Relaxed surfaces of BeAg2O4 (P4/nmm)

Miller indices refer to the conventional cell with roughly a = 6.6 Å, c = 3.9 Å. A slab's termination, or an adsorbate's site, needn't be the most stable one. Unless it was free, the lattice is the bulk crystal's, which may come from another functional.

A (001) slab (12 Ag, 6 Be and 24 O atoms), relaxed in r2SCAN+rVV10:
42
Lattice="6.7671 0 0 0 6.7671 0 0 0 25.1699" pbc="T T F"
O 3.665 1.692 7.846
O 6.485 1.692 7.846
O 1.692 3.677 7.916
O 1.692 6.473 7.916
Be 1.692 5.075 8.609
Ag 3.399 0.119 8.892
Ag 6.751 0.119 8.892
Ag 3.399 3.265 8.892
Ag 6.751 3.265 8.892
O 0.444 5.075 9.746
O 2.94 5.075 9.746
O 5.075 0.317 9.945
O 5.075 3.066 9.945
Be 5.075 1.692 10.766
Be 1.692 5.075 10.819
O 3.664 1.692 11.575
O 6.487 1.692 11.575
O 1.692 3.67 11.567
O 1.692 6.481 11.567
Ag 0 0 12.585
Ag 3.384 0 12.585
Ag 0 3.384 12.585
Ag 3.384 3.384 12.585
O 5.075 0.286 13.603
O 5.075 3.097 13.603
O 0.281 5.075 13.595
O 3.103 5.075 13.595
Be 5.075 1.692 14.351
Be 1.692 5.075 14.404
O 1.692 3.701 15.225
O 1.692 6.45 15.225
O 3.827 1.692 15.424
O 6.323 1.692 15.424
Ag 0.016 3.503 16.278
Ag 3.368 3.503 16.278
Ag 0.016 6.648 16.278
Ag 3.368 6.648 16.278
Be 5.075 1.692 16.561
O 5.075 0.294 17.254
O 5.075 3.09 17.254
O 0.282 5.075 17.323
O 3.102 5.075 17.323

A (001) slab (20 Ag, 10 Be and 40 O atoms), relaxed in r2SCAN+rVV10 with the first 24 atoms held:
70
Lattice="6.7671 0 0 0 6.7671 0 0 0 32.3498" pbc="T T F"
O 5.075 0.277 13.6
O 5.075 3.106 13.6
O 0.277 5.075 13.6
O 3.106 5.075 13.6
Be 5.075 1.692 14.38
Be 1.692 5.075 14.38
O 3.661 1.692 15.16
O 6.49 1.692 15.16
O 1.692 3.661 15.16
O 1.692 6.49 15.16
Ag 0 0 16.175
Ag 3.384 0 16.175
Ag 0 3.384 16.175
Ag 3.384 3.384 16.175
O 5.075 0.277 17.19
O 5.075 3.106 17.19
O 0.277 5.075 17.19
O 3.106 5.075 17.19
Be 5.075 1.692 17.97
Be 1.692 5.075 17.97
O 3.661 1.692 18.75
O 6.49 1.692 18.75
O 1.692 3.661 18.75
O 1.692 6.49 18.75
O 3.677 1.692 7.85
O 6.474 1.692 7.85
O 1.692 3.675 7.916
O 1.692 6.476 7.916
Be 1.692 5.075 8.607
Ag 3.401 0.118 8.892
Ag 6.75 0.118 8.892
Ag 3.401 3.266 8.892
Ag 6.75 3.266 8.892
O 0.445 5.075 9.741
O 2.939 5.075 9.741
O 5.075 0.315 9.943
O 5.075 3.069 9.943
Be 5.075 1.692 10.769
Be 1.692 5.075 10.823
O 3.665 1.692 11.569
O 6.486 1.692 11.569
O 1.692 3.67 11.564
O 1.692 6.481 11.564
Ag 0 0.003 12.586
Ag 3.383 0.003 12.586
Ag 0 3.38 12.586
Ag 3.383 3.38 12.586
Ag 0 3.387 19.763
Ag 3.384 3.387 19.763
Ag 0 6.764 19.763
Ag 3.384 6.764 19.763
O 5.075 0.286 20.786
O 5.075 3.098 20.786
O 0.282 5.075 20.781
O 3.102 5.075 20.781
Be 5.075 1.692 21.527
Be 1.692 5.075 21.581
O 1.692 3.699 22.406
O 1.692 6.452 22.406
O 3.828 1.692 22.609
O 6.322 1.692 22.609
Ag 0.017 3.501 23.457
Ag 3.367 3.501 23.457
Ag 0.017 6.65 23.457
Ag 3.367 6.65 23.457
Be 5.075 1.692 23.742
O 5.075 0.292 24.434
O 5.075 3.092 24.434
O 0.293 5.075 24.5
O 3.09 5.075 24.5
